Relaxed structures from a DFT study of gaseous AlMe; name: methylaluminium

They can include metastable forms and fragments. An ion may have rearranged or come apart. Learned potentials proposed many of the starting structures.

The neutral form of AlMe (1 Al, 1 C and 3 H atoms, singlet), relaxed in ωB97X-D3(BJ):
5
pbc="F F F"
Al -1.037 0.783 1.292
C 0.087 -0.066 -0.108
H -0.234 0.226 -1.117
H 1.143 0.219 -0.009
H 0.041 -1.162 -0.058

The cation of AlMe (1 Al, 1 C and 3 H atoms, charge +1, doublet), relaxed in ωB97X-D3(BJ):
5
pbc="F F F"
Al 0.439 -1.256 1.167
C -0.05 0.142 -0.132
H 0.74 0.172 -0.887
H -1.012 -0.143 -0.566
H -0.118 1.084 0.417
